Relaxed structures from a DFT study of Cl on O's site next to Ge on Zr's site in ZrO2 (P21/c); on the O site with 3 Zr at 2.05 to 2.16 Å

They can include metastable forms, forms that only their symmetry keeps from distorting, and reference structures, such as a clean host or a free molecule. Many lattices were held, and may come from another functional. Learned potentials proposed many of the starting structures, and made any amorphous part.

A supercell with the defect (1 Cl, 1 Ge, 95 O and 47 Zr atoms, charge +1), relaxed in r2SCAN:
144
Lattice="-4.2917 -10.4497 -5.2508 4.2917 -10.4497 5.2508 -11.1685 5.2249 5.2802" pbc="T T T"
Zr -3.385 -10.301 -3.768
O -4.948 -9.14 -2.818
O -4.499 -6.584 -2.51
O -4.507 -11.81 -2.387
O -7.76 -9.537 -1.852
O -2.592 -14.776 -1.825
O -2.629 -9.578 -1.836
O -2.685 -4.338 -1.821
Zr -6.06 -10.667 -1.488
Zr -6.099 -5.511 -1.511
Zr -8.976 -8.068 -1.089
Zr -3.806 -8.076 -1.122
Zr -3.796 -13.307 -1.044
O -2.106 -17.375 -0.78
O -2.088 -12.178 -0.776
O -7.26 -12.138 -0.757
O -7.268 -6.971 -0.765
O -12.442 -6.901 -0.753
O -2.105 -6.939 -0.8
O -5.387 -14.425 -0.082
O -0.217 -14.426 -0.107
O -10.539 -9.161 -0.106
O -5.377 -9.175 -0.122
O -0.25 -9.171 -0.134
O -10.564 -3.954 -0.093
O -5.474 -4.001 -0.1
O -0.267 -3.993 -0.073
O -10.07 -6.499 0.135
O -4.915 -6.506 0.131
O -4.917 -11.728 0.179
O -3.067 -3.5 0.734
O -3.038 -13.981 0.835
O -8.19 -8.749 0.816
O -3.038 -8.739 0.796
O -13.411 -3.501 0.811
O -8.233 -3.486 0.831
Zr -1.356 -18.082 1.095
Zr -6.482 -12.832 1.138
Zr -1.331 -12.84 1.102
Zr -11.638 -7.63 1.124
Zr -6.483 -7.617 1.133
Zr -1.337 -7.615 1.107
Zr -11.658 -2.387 1.129
Zr -6.528 -2.378 1.14
Zr -1.279 -2.464 1.28
Zr 0.891 -10.187 1.449
Zr -4.268 -15.471 1.547
Zr 0.898 -15.469 1.522
Zr -4.241 -10.227 1.537
Zr -9.41 -5.011 1.541
Zr -4.237 -5.004 1.533
Zr 0.927 -5.025 1.521
Zr -4.231 0.187 1.528
Zr -9.391 -10.231 1.552
O -2.524 -11.341 1.832
O -7.679 -6.109 1.835
O -2.527 -6.121 1.841
O -7.707 -0.861 1.826
O -2.569 -16.647 1.853
O -7.69 -11.354 1.875
O -12.811 -6.123 1.872
O -2.54 -0.958 1.866
O -0.738 -14.377 2.511
O -5.823 -14.334 2.529
O -10.962 -9.105 2.535
O -5.815 -9.108 2.533
O -0.614 -9.126 2.514
O -10.984 -3.867 2.527
O -5.807 -3.874 2.508
O -5.809 1.335 2.506
O -0.637 -3.925 2.574
O -0.193 -11.826 2.732
O -5.365 -1.328 2.745
O -5.361 -17.024 2.761
O -10.487 -11.775 2.756
O -5.344 -11.787 2.785
O -10.485 -6.564 2.771
O -5.345 -6.556 2.777
O -0.194 -6.581 2.754
O -10.535 -1.296 2.77
O 1.819 -9.433 3.289
O -8.603 -14.734 3.387
O -3.467 -9.545 3.436
O -8.639 -4.324 3.435
O -3.443 -4.293 3.404
O -8.652 0.95 3.437
O -3.507 -14.817 3.451
O -8.633 -9.558 3.473
Zr -1.772 -10.677 3.734
Zr -12.077 -5.446 3.748
Zr -6.925 -5.43 3.745
Zr -6.939 -0.164 3.721
Zr -6.922 -15.896 3.755
Zr -12.052 -10.674 3.756
Zr -6.908 -10.661 3.769
Zr -1.761 -5.466 3.755
Zr -12.1 -0.199 3.778
Zr 0.259 -13.396 4.131
Zr 0.501 -8.066 4.144
Zr -9.848 -2.809 4.14
Zr -4.672 -2.814 4.136
Zr -9.793 -13.275 4.151
Zr -4.689 -13.285 4.17
Zr -4.687 -8.057 4.174
Zr -9.822 -8.049 4.172
Zr -9.892 2.467 4.233
Cl 2.338 -12.013 4.262
O -8.13 -1.678 4.425
O -8.112 -12.161 4.489
O -2.954 -12.19 4.452
O -8.099 -6.953 4.465
O -2.975 -6.933 4.474
O -11.359 -14.644 4.912
O -1.079 -9.2 5.13
O -6.228 -3.941 5.11
O -6.27 -9.16 5.181
O -10.937 -11.777 5.397
O -0.629 -11.761 5.367
O -5.788 -11.712 5.406
O -10.915 -6.486 5.392
O -5.769 -6.504 5.43
O -0.613 -6.524 5.38
O -10.937 -1.281 5.397
O -5.779 -1.24 5.362
O -10.811 3.712 5.688
O 1.282 -8.807 5.99
O -9.082 -3.451 6.007
O -3.892 -3.508 6.028
O -9.096 -8.658 6.133
O -3.905 -8.738 6.052
O -9.019 1.653 6.051
Zr -7.361 -2.327 6.291
Zr -7.373 -7.573 6.399
Zr -2.188 -7.639 6.361
Zr -5.049 -4.998 6.75
Zr -5.136 -10.19 6.817
O -8.42 -5.877 6.984
O -8.555 -11.314 7.094
O -3.401 -6.147 7.101
O -8.544 -0.905 7.112
O -6.666 -3.794 7.676
O -6.697 -9 7.819
O -6.307 -6.343 8.157
Ge -7.689 -5.021 8.565
